Relaxed structures: amorphous Si62Al26Mg12 oxide

A learned potential made each cell by melting and quenching, and DFT then relaxed it at 0 K.

A cell of the glass, with its volume free (Al10Mg4O65Si23), relaxed in r2SCAN+rVV10:
102
Lattice="11.2435 0 0 0 11.2435 0 0 0 11.2435" pbc="T T T"
O 6.832 10.394 0.005
O 4.137 3.059 0.169
O 8.983 4.045 0.249
O 1.209 11.182 0.201
O 6.237 1.566 0.318
O 4.172 10.679 0.545
Si 5.65 3.081 0.695
O 9.072 0.829 0.765
O 0.174 2.474 0.948
O 7.513 8.023 1.015
Si 4.439 9.158 1.08
Al 7.393 0.377 1.25
O 0.488 8.688 1.209
Si 0.985 3.905 1.253
O 3.122 8.342 1.43
O 11.06 5.007 1.494
Si 9.528 4.524 1.697
Al 10.211 1.511 2.067
Si 1.724 8.719 2.2
O 5.748 3.373 2.277
O 5.509 9.123 2.332
O 8.579 5.573 2.398
Si 7.095 8.726 2.417
O 8.023 10.078 2.435
O 1.949 3.729 2.47
O 9.588 3.15 2.664
O 6.604 0.751 2.777
O 0.217 0.701 2.874
O 2.086 10.139 2.923
O 1.503 7.599 3.358
O 9.001 0.907 3.55
Si 7.683 11.194 3.698
Si 6.112 3.727 3.811
Mg 2.992 4.179 3.849
Al 7.897 6.206 3.824
O 7.318 7.869 3.754
Si 1.143 11.103 3.821
O 6.333 5.38 4.024
Al 9.022 2.53 4.27
O 3.4 6.082 4.321
O 7.393 3.056 4.465
O 2.048 0.907 4.75
O 4.707 3.791 4.657
Si 2.348 7.302 4.678
O 0.357 10.075 4.815
O 7.349 10.432 5.009
Al 4.903 5.622 5.179
O 8.912 6.059 5.178
O 3.086 8.685 5.186
O 10.316 2.287 5.362
Mg 6.536 8.762 5.521
O 1.376 6.711 5.816
O 5.422 7.109 5.978
O 9.855 8.406 6.012
Si 10.878 9.665 6.211
Si 2.211 1.121 6.349
Si 9.389 6.904 6.44
Si 3.645 9.484 6.485
O 5.204 9.833 6.504
O 10.049 11.009 6.623
Si 10.442 1.359 6.676
O 3.147 2.452 6.715
O 4.018 5.19 6.857
O 3.014 10.991 6.852
O 0.801 1.335 7.096
O 1.501 4.428 7.089
Si 0.891 5.951 7.177
O 10.525 6.038 7.211
O 0.755 9.211 7.268
Si 3.027 3.954 7.411
O 8.083 7.136 7.405
Mg 5.339 0.286 7.517
O 6.727 1.523 7.505
Al 4.577 6.863 7.51
O 9.392 2.043 7.669
O 3.432 8.328 7.699
Si 7.977 1.824 8.413
Al 1.722 8.378 8.433
O 1.512 6.661 8.468
O 5.765 6.616 8.696
Si 7.332 6.913 8.824
O 3.411 3.92 8.976
O 4.571 0.139 9.282
O 7.804 3.194 9.268
O 8.163 0.578 9.501
O 7.482 8.352 9.596
O 8.052 5.777 9.715
O 10.614 1.325 9.879
O 1.719 9.289 9.872
O 2.269 1.831 10.059
Mg 2.804 10.972 10.239
Si 9.495 0.314 10.39
Si 2.923 3.278 10.372
Si 7.843 4.323 10.381
O 10.015 10.045 10.519
Al 5.416 0.183 10.744
Al 0.752 1.469 10.859
Si 6.813 8.74 10.979
Al 0.418 9.683 11.042
O 1.785 4.185 11.089
O 5.218 8.42 11.067
O 6.424 4.258 11.175

A cell of the glass, with its volume free (Al10Mg5O66Si23), relaxed in r2SCAN+rVV10:
104
Lattice="11.2251 0 0 0 11.2251 0 0 0 11.2251" pbc="T T T"
O 5.826 1.291 0.162
Si 6.598 2.658 0.272
O 8.922 0.162 0.5
Si 0.757 3.708 0.453
O 1.818 4.956 0.635
O 7.978 5.183 0.605
O 3.913 10.665 0.608
O 5.7 3.929 0.829
Mg 3.737 4.758 0.831
O 5.735 6.574 0.756
O 10.599 4.215 0.981
O 1.34 2.337 1.109
Si 4.513 7.612 1.051
O 0.877 7.864 1.066
Si 11.106 9.102 1.117
O 7.971 2.524 1.172
Si 6.53 5.31 1.301
Al 1.62 6.412 1.692
O 3.365 6.727 1.706
O 0.639 10.478 1.699
Si 8.649 1.079 1.771
Al 0.522 1.044 1.852
O 5.191 8.838 1.859
Mg 9.131 4.245 2.066
O 9.918 8.861 2.22
Si 4.316 10.187 2.159
O 10.114 1.58 2.391
O 3.958 4.269 2.674
O 7.734 0.381 2.815
O 2.983 9.653 2.83
O 6.612 5.089 2.887
O 5.069 0.07 3.071
O 0.947 5.94 3.19
O 1.339 0.863 3.398
O 5.969 2.647 3.366
Si 5.291 4.154 3.487
Al 1.543 10.261 3.503
O 10.1 4.357 3.845
Si 10.113 8.598 3.81
Si 5.411 1.315 4.091
O 9.942 7.014 4.085
Si 10.954 5.721 4.184
Mg 10.498 2.483 4.256
O 0.371 9.21 4.293
Mg 8.151 11.009 4.527
Al 2.367 1.391 4.711
O 4.021 1.76 4.781
O 9.205 9.463 4.805
O 5.159 4.668 5.007
O 2.402 10.834 5.147
O 9.061 1.531 5.153
O 6.559 0.944 5.271
O 1.084 2.41 5.47
O 0.294 5.746 5.725
O 7.325 3.493 5.867
Si 7.739 1.953 6.025
Mg 10.866 9.809 6.23
Si 6.167 4.584 6.252
O 6.879 6.021 6.484
Si 2.9 10.261 6.577
O 4.237 9.405 6.795
O 0.073 0.497 6.906
Si 0.709 1.982 6.99
O 1.637 9.32 7.015
O 9.375 5.834 7.186
Si 10.961 6.077 7.201
O 9.261 10.356 7.305
O 3.198 0.388 7.407
O 8.077 1.527 7.528
O 5.368 4.09 7.534
Si 7.938 6.453 7.626
O 6.604 10.011 7.621
O 10.65 2.686 7.732
O 8.234 8.022 7.669
Al 9.677 0.833 7.832
O 0.111 7.589 7.757
O 1.92 2.376 7.994
Si 5.23 9.324 8.107
Si 8.09 9.552 8.072
O 0.382 5.048 8.256
Si 1.566 8.196 8.275
O 2.673 7.051 8.352
O 5.326 7.8 8.572
Si 2.97 1.369 8.668
Si 10.906 3.792 8.987
O 7.462 5.913 9.058
Al 5.147 3.789 9.172
O 4.32 2.135 9.278
Al 4.096 6.814 9.34
O 4.664 10.251 9.393
O 10.112 0.526 9.482
O 9.473 3.998 9.579
O 1.726 9.143 9.566
O 8.232 9.861 9.659
O 2.736 0.455 9.992
O 6.791 3.363 9.994
O 4.328 5.152 9.969
O 0.719 3.295 10.093
Al 8.057 4.709 10.088
Al 3.139 9.721 10.384
Si 9.455 10.634 10.413
Al 4.546 0.567 10.504
O 3.895 8.045 10.799
O 10.467 9.469 10.915

A cell of the glass, with its volume free (Al10Mg4O65Si23), relaxed in r2SCAN+rVV10:
102
Lattice="11.0891 0 0 0 11.0891 0 0 0 11.0891" pbc="T T T"
O 3.368 10.697 0.006
Si 4.611 7.64 0.068
O 8.328 10.666 0.29
Si 2.756 5.544 0.381
Si 8.541 9.055 0.422
O 10.097 8.502 0.585
O 5.718 0.356 0.776
O 5.849 6.968 0.846
Si 7.304 0.715 0.854
Mg 10.723 6.222 0.946
O 1.545 6.431 0.962
O 1.375 9.323 0.958
O 0.114 4.137 1.244
Si 2.879 9.785 1.234
O 0.007 1.193 1.323
O 3.714 8.348 1.29
O 8.809 3.723 1.838
O 3.579 5.313 1.796
O 7.728 8.654 1.782
O 6.135 3.993 1.906
O 7.901 6.067 2.033
Si 6.879 7.305 2.028
O 7.588 0.848 2.437
Si 10.262 3.98 2.515
Si 7.54 4.508 2.454
Mg 2.597 6.968 2.526
Al 4.624 4.229 2.705
O 3.018 10.407 2.69
Al 0.132 1.124 3.014
O 3.715 2.859 3.14
O 10.442 5.594 3.1
O 6.035 7.458 3.407
O 10.388 2.871 3.735
O 10.512 10.79 3.737
O 1.186 7.448 3.81
Si 7.025 0.415 3.88
O 1.511 1.608 3.918
O 7.702 4.431 4.044
Al 3.906 10.605 4.126
O 5.68 10.582 4.054
O 5.182 5.035 4.263
Si 11.062 6.48 4.344
O 3.555 7.033 4.294
Si 2.817 2.366 4.375
Si 5.115 6.637 4.456
O 6.595 1.851 4.591
O 8.075 10.647 4.746
O 3.752 1.072 4.983
Al 2.382 8.128 5.125
Si 9.683 10.777 5.115
O 10.012 7.367 5.19
Al 6.8 3.652 5.287
O 3.643 9.372 5.332
O 0.548 5.434 5.44
Al 10.069 2.666 5.552
O 2.767 3.429 5.575
Al 5.27 1.502 5.726
O 9.934 1.041 5.884
O 5.697 7.226 5.915
Mg 5.653 9.38 6.045
O 8.415 3.195 6.169
O 9.958 9.657 6.242
O 5.371 3.097 6.344
O 1.178 8.255 6.346
Si 10.65 8.242 6.461
O 6.973 5.037 6.731
O 5.756 0.241 6.753
O 0.073 3.308 6.751
Al 3.803 3.815 6.92
Si 0.085 4.889 6.901
O 4.342 5.445 7.195
Si 5.776 6.116 7.196
O 9.591 5.224 7.317
Si 8.305 4.281 7.391
O 10.244 7.627 7.912
O 6.681 9.522 7.967
O 0.907 5.668 8.078
Si 6.424 0.029 8.222
O 3.244 3.066 8.373
O 6.357 6.787 8.482
O 7.725 0.94 8.573
O 8.006 3.564 8.805
Si 0.018 6.75 9.003
Al 6.61 8.301 9.232
O 5.261 0.343 9.294
Si 8.304 2.13 9.562
O 0.808 7.936 9.818
O 9.88 2.134 9.929
Si 2.754 2.823 9.863
O 1.306 2.116 10.022
O 10.477 5.748 10.123
O 5.152 8.694 10.112
O 11.085 10.5 10.127
O 7.998 8.318 10.222
Mg 0.068 3.81 10.416
O 3.711 6.46 10.52
O 2.336 4.256 10.598
Si 4.584 0.614 10.734
Al 0.039 1.05 10.7
O 3.935 2.098 10.727
Si 0.325 9.117 10.832
O 7.498 1.999 10.972

A cell of the glass, with its volume free (Al8Mg5O63Si23), relaxed in r2SCAN+rVV10:
99
Lattice="11.1058 0 0 0 11.1058 0 0 0 11.1058" pbc="T T T"
O 1.823 3.865 0.078
Mg 5.924 5.341 0.146
Si 4.604 8.626 0.206
O 9.867 10.938 0.222
Si 0.406 11.025 0.173
O 7.798 5.606 0.739
O 4.339 4.721 0.877
O 3.321 7.99 0.976
Si 2.849 4.432 1.223
O 10.407 5.025 1.414
O 5.617 9.149 1.407
Si 7.216 9.296 1.421
O 1.96 5.812 1.486
O 0.768 10.702 1.717
Si 8.835 4.945 1.783
Si 2.544 7.199 2.116
O 8.316 3.449 2.22
O 7.981 8.083 2.162
Mg 9.82 10.779 2.168
O 7.751 10.641 2.259
O 2.673 3.486 2.529
O 1.147 7.846 2.654
Mg 11.009 6.138 3.015
Al 1.206 9.596 3.011
O 9.906 1.414 3.075
O 8.896 5.806 3.172
Si 8.631 2.477 3.437
O 3.497 6.842 3.356
Al 7.732 7.04 3.582
O 2.775 9.879 3.605
O 6.068 6.611 3.691
O 10.667 9.798 3.715
O 7.326 1.605 3.802
Si 7.241 11.08 3.803
Si 2.194 3.577 4.044
O 5.805 10.484 4.008
O 1.072 2.41 4.252
O 1.398 5.027 4.267
Si 4.684 6.809 4.426
Si 10.704 1.87 4.523
Al 4.212 10.005 4.471
O 9.52 3.013 4.733
O 8.398 10.532 4.794
O 3.484 3.431 5.023
O 10.683 6.5 5.061
O 8.278 7.603 5.107
Si 9.97 10.232 5.126
O 4.629 8.302 5.247
O 10.647 0.583 5.503
O 4.365 5.76 5.597
Si 0.884 5.712 5.728
O 3.968 0.107 5.786
Si 9.622 7.484 5.938
O 10.163 9.017 6.148
Si 4.198 4.291 6.248
O 1.783 6.861 6.306
O 0.684 4.354 6.628
O 1.807 1.852 6.804
O 1.663 9.842 6.8
Al 2.419 0.241 6.882
O 5.636 3.87 6.861
Si 4.975 8.292 6.941
Si 5.012 0.075 7.08
O 5.702 9.737 7.097
O 6.198 1.11 7.303
Si 1.693 3.327 7.438
O 9.699 6.774 7.354
O 6.044 7.213 7.378
Al 1.944 8.229 7.416
O 3.124 4.137 7.453
O 7.979 4.903 7.652
O 3.651 8.194 7.773
Si 6.628 4.162 8.138
O 3.771 0.271 8.15
Si 8.994 5.877 8.503
Si 6.887 1.254 8.826
O 1.076 7.733 8.837
O 7.104 2.848 8.924
O 1.205 3.099 8.945
O 8.225 0.403 8.969
Al 6.258 6.871 9.043
O 9.873 9.15 9.206
O 5.906 5.132 9.253
O 7.983 6.9 9.348
O 10.022 5.229 9.499
Si 0.123 8.533 9.83
Al 4.163 0.371 9.912
O 5.829 0.779 9.922
Al 8.866 10.297 9.989
Si 1.786 2.474 10.316
O 0.995 9.876 10.33
O 3.182 1.721 10.354
O 5.428 7.433 10.513
O 4.078 9.861 10.482
O 0.69 1.45 10.899
Mg 0.209 5.549 10.862
O 7.827 9.273 11.033
Mg 8.751 7.34 11.098
O 10.755 7.532 11.054

A cell of the glass, with its volume free (Al10Mg4O63Si22), relaxed in r2SCAN+rVV10:
99
Lattice="10.9798 0 0 0 10.9798 0 0 0 10.9798" pbc="T T T"
Si 7.376 5.86 0.08
O 5.959 6.534 0.131
O 9.46 1.978 0.202
O 3.634 7.842 0.249
O 8.515 7.016 0.347
O 2.928 0.219 0.354
O 3.771 3.468 0.408
Si 1.48 10.423 0.543
Si 6.739 10.749 0.574
O 1.223 3.299 0.673
Al 10.404 3.439 0.712
O 0.091 6.714 0.696
O 7.384 4.715 1.21
O 5.609 0.654 1.252
O 1.639 8.98 1.26
O 0.539 0.329 1.442
Al 4.035 0.304 1.742
Mg 9.672 0.816 1.744
Si 3.105 8.396 1.716
O 7.9 10.55 1.829
O 9.896 4.754 1.922
Si 4.045 3.272 2.004
Si 10.774 6.104 2.168
Mg 1.344 1.905 2.299
O 5.591 3.192 2.314
O 3.896 9.652 2.347
O 3.327 1.837 2.419
O 10.513 2.466 2.467
Si 6.847 4.149 2.627
O 1.139 5.5 2.809
O 3.088 7.197 2.811
O 3.429 4.491 2.869
O 10.11 7.1 3.19
O 7.968 3.217 3.276
Al 9.63 3.649 3.363
Si 2.596 5.765 3.388
Si 8.037 10.277 3.471
O 9.564 0.021 3.581
O 6.399 5.356 3.658
O 8.21 8.819 4.059
O 6.977 0.125 4.353
O 1.089 0.763 4.372
Al 9.602 7.923 4.583
O 10.098 4.317 4.844
Si 10.696 10.82 4.752
O 2.567 5.778 5.021
O 10.927 9.189 4.958
O 3.528 1.694 5.168
O 4.997 3.867 5.242
Si 6.056 5.121 5.253
Si 2.176 0.938 5.613
Al 8.988 4.988 5.929
Si 6.579 0.074 5.953
Si 4.701 2.508 6.016
O 7.353 4.6 6.015
O 5.458 6.404 6.018
O 9.304 6.843 5.994
O 2.505 10.369 5.959
O 10.249 0.488 6.116
O 5.295 10.048 6.074
O 5.973 1.563 6.286
Si 2.023 5.649 6.542
Mg 1.331 8.693 6.457
O 0.828 6.74 6.735
O 3.426 8.352 6.72
Si 3.885 9.904 6.842
O 7.8 10.568 6.876
O 1.7 1.609 7.031
O 1.523 4.16 6.957
Al 4.471 7.035 7.258
O 3.939 2.931 7.404
Al 9.461 10.705 7.448
Al 10.223 6.564 7.506
O 9.548 4.875 7.644
Si 2.343 2.973 7.668
O 3.139 5.963 7.668
O 10.753 9.353 7.788
O 3.819 10.682 8.21
O 8.337 2.79 8.917
O 9.609 0.507 8.954
O 4.598 7.496 8.969
Si 8.946 4.293 9.098
O 10.043 6.956 9.131
O 1.622 8.061 9.131
O 2.246 2.781 9.302
Si 0.414 9.124 9.288
Mg 2.775 0.671 9.416
O 7.709 5.231 9.589
Al 2.91 6.945 9.602
Si 8.702 1.484 9.824
O 1.155 10.487 9.881
O 10.13 4.306 10.173
O 2.388 5.371 10.183
O 7.441 0.633 10.386
Al 5.29 7.979 10.537
O 10.323 8.934 10.527
Si 2.372 3.851 10.64
Si 9.95 7.339 10.685
O 6.198 9.371 10.954

A cell of the glass, with its volume free (Al10Mg4O65Si23), relaxed in r2SCAN+rVV10:
102
Lattice="11.2685 0 0 0 11.2685 0 0 0 11.2685" pbc="T T T"
O 1.612 1.032 0.078
O 11.217 9.784 0.169
O 7.312 6.367 0.323
O 2.892 9.724 0.29
O 8.636 2.563 0.37
O 4.848 7.79 0.448
Al 5.549 6.204 0.701
O 4.82 4.608 0.829
O 9.883 7.323 0.752
Al 1.54 10.751 0.757
O 7.938 8.938 0.997
Si 7.168 2.332 1.076
Si 8.293 7.362 1.114
Si 10.901 8.536 1.205
Si 3.966 8.983 1.183
O 5.293 10.009 1.323
O 6.79 0.797 1.374
O 1.016 7.857 1.641
O 6.707 3.251 2.282
O 1.264 10.783 2.42
Si 6.083 11.002 2.39
Al 5.278 4.224 2.513
O 10.189 9.262 2.527
O 5.895 5.946 2.6
O 3.401 8.454 2.595
O 7.958 7.287 2.744
Si 1.92 7.898 3.025
Al 8.468 9.076 2.959
O 7.23 10.235 3.189
O 4.91 0.37 3.287
O 2.185 6.349 3.444
O 4.059 3.582 3.482
Al 0.232 10.141 3.586
Si 6.895 6.266 3.91
O 1.496 3.888 4.138
O 1.09 8.697 4.142
O 10.996 5.984 4.311
O 2.747 1.502 4.377
Si 2.888 3.108 4.432
Si 1.228 5.48 4.415
O 8.274 5.588 4.482
Si 3.928 0.417 4.582
O 10.507 11.155 4.569
O 8.934 8.409 4.769
O 5.893 5.315 4.979
O 6.588 7.586 5.035
O 3.376 10.231 4.981
Al 9.622 6.576 5.122
Si 7.602 8.763 5.686
O 6.851 10.14 5.715
O 4.849 0.924 5.838
O 4.045 7.764 5.762
O 3.334 3.502 6.03
O 1.779 5.672 5.952
Al 5.273 6.601 6.035
Si 10.457 0.088 6.149
Mg 7.659 4.707 6.216
Si 3.458 9.175 6.251
O 9.071 0.776 6.695
O 0.461 0.96 6.688
O 7.323 2.878 6.73
O 9.331 5.729 6.736
Al 5.701 10.891 6.748
O 1.969 9 6.844
O 10.654 9.878 6.797
Si 2.729 4.785 6.863
Mg 5.343 2.401 6.998
O 11.069 7.389 7.038
O 8.027 8.426 7.185
O 4.073 5.675 7.287
O 4.485 9.822 7.33
Si 0.486 8.847 7.407
Si 7.924 1.572 7.52
O 6.439 5.924 7.515
O 6.532 0.736 7.787
Si 10.183 6.378 7.967
Si 0.501 1.447 8.235
O 11.126 2.967 8.188
O 2.089 4.457 8.273
Si 5.249 5.187 8.353
O 5.1 3.595 8.547
O 2.017 1.651 8.808
Si 8.279 8.555 8.772
O 11.052 5.45 8.944
O 8.422 1.904 9.033
Si 0.667 4.106 9.006
O 9.151 7.141 8.998
O 0.451 8.968 8.993
O 10.969 0.476 9.206
O 9.011 9.802 9.402
O 6.91 8.2 9.534
O 8.165 4.461 9.561
Mg 7.428 6.194 9.6
Al 10.689 10.146 9.736
O 5.35 5.585 9.924
Si 8.075 3.013 10.137
Si 2.133 2.172 10.389
O 1.115 3.506 10.436
Al 4.922 3.703 10.515
O 3.626 2.626 10.673
O 6.462 2.794 10.835
Mg 6.379 9.123 11.121
